Relaxed crystal structures

Pd37Se30 (Pm-3m), relaxed in r2SCAN:
{"group": "Pm-3m", "cell": {"a": 10.745}, "sites": [["Pd", "1a", 0, 0, 0], ["Pd", "3c", 0, 0.5, 0.5], ["Pd", "3d", 0.5, 0, 0], ["Pd", "6f", 0.2617, 0.5, 0.5], ["Pd", "24m", 0.1526, 0.1526, 0.3458], ["Se", "6e", 0.2436, 0, 0], ["Se", "12i", 0, 0.3307, 0.3307], ["Se", "12j", 0.5, 0.2712, 0.2712]]}

Pd7Se6 (P4/mmm), relaxed in r2SCAN:
{"group": "P4/mmm", "cell": {"a": 10.626, "c": 10.935}, "sites": [["Pd", "1a", 0, 0, 0], ["Pd", "1c", 0.5, 0.5, 0], ["Pd", "1b", 0, 0, 0.5], ["Pd", "2f", 0, 0.5, 0], ["Pd", "2h", 0.5, 0.5, 0.2644], ["Pd", "4o", 0.2528, 0.5, 0.5], ["Pd", "8r", 0.1474, 0.1474, 0.3401], ["Pd", "16u", 0.1524, 0.3458, 0.1533], ["Se", "2g", 0, 0, 0.232], ["Se", "4l", 0.2461, 0, 0], ["Se", "4j", 0.332, 0.332, 0], ["Se", "8s", 0.3316, 0, 0.3265], ["Se", "4k", 0.2659, 0.2659, 0.5], ["Se", "8t", 0.2686, 0.5, 0.2759]]}

Pd3Se (Cmcm), relaxed in PBEsol:
{"group": "Cmcm", "cell": {"a": 7.699, "b": 5.615, "c": 5.875}, "sites": [["Pd", "4a", 0, 0, 0], ["Pd", "8g", 0.2997, 0.177, 0.25], ["Se", "4c", 0, 0.338, 0.25]]}

Pd7Se6 (Pm-3m), relaxed in r2SCAN:
{"group": "Pm-3m", "cell": {"a": 10.721}, "sites": [["Pd", "1a", 0, 0, 0], ["Pd", "1b", 0.5, 0.5, 0.5], ["Pd", "3c", 0, 0.5, 0.5], ["Pd", "6f", 0.2533, 0.5, 0.5], ["Pd", "24m", 0.1481, 0.1481, 0.3493], ["Se", "6e", 0.2406, 0, 0], ["Se", "12i", 0, 0.3301, 0.3301], ["Se", "12j", 0.5, 0.2688, 0.2688]]}

Pd17Se14 (Cmmm), relaxed in PBEsol:
{"group": "Cmmm", "cell": {"a": 14.804, "b": 14.757, "c": 10.489}, "sites": [["Pd", "2a", 0, 0, 0], ["Pd", "2b", 0.5, 0, 0], ["Pd", "4f", 0.25, 0.25, 0.5], ["Pd", "4l", 0, 0.5, 0.2596], ["Pd", "8q", 0.3674, 0.1013, 0.5], ["Pd", "8o", 0.1695, 0, 0.3655], ["Pd", "8n", 0, 0.1584, 0.3646], ["Pd", "16r", 0.2449, 0.1041, 0.1419], ["Pd", "16r", 0.0999, 0.2478, 0.155], ["Se", "4k", 0, 0, 0.2667], ["Se", "8p", 0.1126, 0.1227, 0], ["Se", "4g", 0.3298, 0, 0], ["Se", "4i", 0, 0.33, 0], ["Se", "16r", 0.1652, 0.1625, 0.3414], ["Se", "4j", 0, 0.294, 0.5], ["Se", "16r", 0.3797, 0.1113, 0.2714]]}

Pd11Se10 (P4/mmm), relaxed in PBEsol:
{"group": "P4/mmm", "cell": {"a": 10.532, "c": 10.487}, "sites": [["Pd", "1a", 0, 0, 0], ["Pd", "1c", 0.5, 0.5, 0], ["Pd", "1b", 0, 0, 0.5], ["Pd", "2e", 0, 0.5, 0.5], ["Pd", "4o", 0.2617, 0.5, 0.5], ["Pd", "8r", 0.1544, 0.1544, 0.3392], ["Pd", "16u", 0.1489, 0.3572, 0.147], ["Se", "2g", 0, 0, 0.2399], ["Se", "4l", 0.2419, 0, 0], ["Se", "4j", 0.3332, 0.3332, 0], ["Se", "8s", 0.3341, 0, 0.3302], ["Se", "4k", 0.2708, 0.2708, 0.5], ["Se", "8t", 0.2863, 0.5, 0.2673]]}

Pd16Se7 (I-43m), relaxed in PBEsol:
{"group": "I-43m", "cell": {"a": 9.129}, "sites": [["Pd", "8c", 0.1113, 0.1113, 0.1113], ["Pd", "24g", 0.3199, 0.3199, 0.0768], ["Se", "8c", 0.8404, 0.8404, 0.8404], ["Se", "6b", 0, 0.5, 0.5]]}
